Relaxed surfaces of As2Se3 (P21/m)

Miller indices refer to the conventional cell with roughly a = 6.8 Å, b = 3.7 Å, c = 9.5 Å, beta = 90.5°. A slab's termination, or an adsorbate's site, needn't be the most stable one. Unless it was free, the lattice is the bulk crystal's, which may come from another functional.

A (100) slab (8 As and 12 Se atoms), relaxed in r2SCAN+D4:
20
Lattice="3.7377 0 0 0 9.6741 0 0 0 26.344" pbc="T T F"
Se 2.803 3.049 6.86
As 0.934 4.304 7.976
Se 0.934 9.575 8.131
As 2.803 1.377 9.189
Se 2.803 6.575 9.297
Se 0.934 3.225 10.131
As 0.934 8.284 10.324
Se 2.803 0.137 11.381
As 2.803 5.333 11.393
Se 0.934 6.578 12.575
Se 2.803 3.04 13.77
As 0.934 4.284 14.951
Se 0.934 9.481 14.963
As 2.803 1.334 16.02
Se 2.803 6.392 16.213
Se 0.934 3.042 17.047
As 0.934 8.24 17.155
Se 2.803 0.042 18.213
As 2.803 5.314 18.368
Se 0.934 6.568 19.484

A (20-1) slab (16 As and 24 Se atoms), relaxed in r2SCAN+D4:
40
Lattice="3.7377 0 0 0 20.5726 0 0 0 26.7761" pbc="T T F"
Se 2.803 3.929 6.878
Se 0.934 0.548 6.958
Se 2.803 17.913 7
As 0.934 4.719 8.365
As 2.803 1.569 8.492
As 2.803 16.069 8.49
As 0.934 19.178 8.518
Se 0.934 2.935 10.001
Se 0.934 16.686 10.039
Se 2.803 20.201 10.09
Se 2.803 12.932 10.174
Se 0.934 9.574 10.286
Se 2.803 6.358 10.355
As 0.934 13.754 11.667
As 2.803 10.612 11.792
As 2.803 4.494 11.915
As 0.934 7.634 11.907
Se 2.803 1.547 13.33
Se 0.934 11.958 13.314
Se 0.934 18.699 13.348
Se 0.934 5.255 13.446
Se 2.803 8.676 13.428
Se 2.803 15.418 13.462
As 0.934 2.308 14.861
As 2.803 19.742 14.869
As 0.934 16.763 14.984
As 2.803 13.621 15.109
Se 0.934 0.445 16.421
Se 2.803 17.801 16.49
Se 0.934 14.444 16.602
Se 0.934 7.175 16.686
Se 2.803 10.69 16.737
Se 2.803 3.868 16.775
As 0.934 5.234 18.284
As 2.803 8.197 18.258
As 0.934 11.307 18.286
As 2.803 2.084 18.411
Se 2.803 6.255 19.818
Se 0.934 9.463 19.777
Se 0.934 2.873 19.898

A (10-1) slab (12 As and 18 Se atoms), relaxed in r2SCAN+D4:
30
Lattice="3.7377 0 0 0 11.8897 0 0 0 29.4322" pbc="T T F"
Se 2.803 5.697 6.938
Se 0.934 8.789 7.839
As 2.803 3.515 7.852
Se 2.803 0.103 8.679
As 0.934 6.474 8.763
Se 0.934 3.677 9.514
As 2.803 9.315 9.604
As 0.934 0.489 10.334
Se 2.803 6.978 10.559
Se 0.934 10.199 11.432
Se 2.803 1.63 12.529
Se 0.934 4.798 13.326
As 2.803 11.315 13.589
Se 2.803 8.091 14.172
As 0.934 2.492 14.366
As 2.803 5.399 15.067
Se 0.934 11.69 15.261
As 0.934 8.466 15.843
Se 2.803 3.093 16.107
Se 0.934 6.261 16.904
Se 2.803 9.582 18.001
Se 0.934 0.913 18.873
As 2.803 7.402 19.098
As 0.934 10.466 19.828
Se 2.803 4.214 19.919
As 2.803 1.417 20.669
Se 0.934 7.789 20.753
As 0.934 4.376 21.58
Se 2.803 10.992 21.593
Se 0.934 2.194 22.494

A (201) slab (16 As and 24 Se atoms), relaxed in r2SCAN+D4:
40
Lattice="3.7377 0 0 0 20.4654 0 0 0 30.9449" pbc="T T F"
Se 2.803 2.02 6.915
As 0.934 3.476 7.701
Se 0.934 19.787 9.103
As 2.803 1.094 9.682
Se 0.934 3.065 10.026
Se 2.803 13.108 10.23
As 0.934 14.686 10.821
Se 2.803 17.277 11.221
As 0.934 19.256 11.558
Se 2.803 0.567 12.116
Se 0.934 10.617 12.547
As 2.803 12.392 12.987
Se 2.803 4.231 13.18
Se 0.934 14.428 13.218
As 2.803 16.878 13.622
As 0.934 5.755 13.888
Se 0.934 18.444 14.295
Se 2.803 8.258 14.688
As 0.934 10.234 15.05
Se 0.934 1.548 15.455
Se 2.803 12.025 15.49
As 2.803 3.339 15.895
Se 0.934 5.316 16.257
Se 2.803 15.594 16.65
As 2.803 7.819 17.057
As 0.934 17.16 17.323
Se 2.803 19.61 17.727
Se 0.934 9.342 17.765
As 0.934 1.181 17.958
Se 2.803 2.957 18.398
Se 0.934 13.006 18.829
As 2.803 14.783 19.387
Se 0.934 16.762 19.724
As 2.803 19.352 20.124
Se 0.934 0.465 20.715
Se 2.803 10.508 20.919
As 0.934 12.479 21.262
Se 2.803 14.252 21.841
As 2.803 10.097 23.244
Se 0.934 11.553 24.03
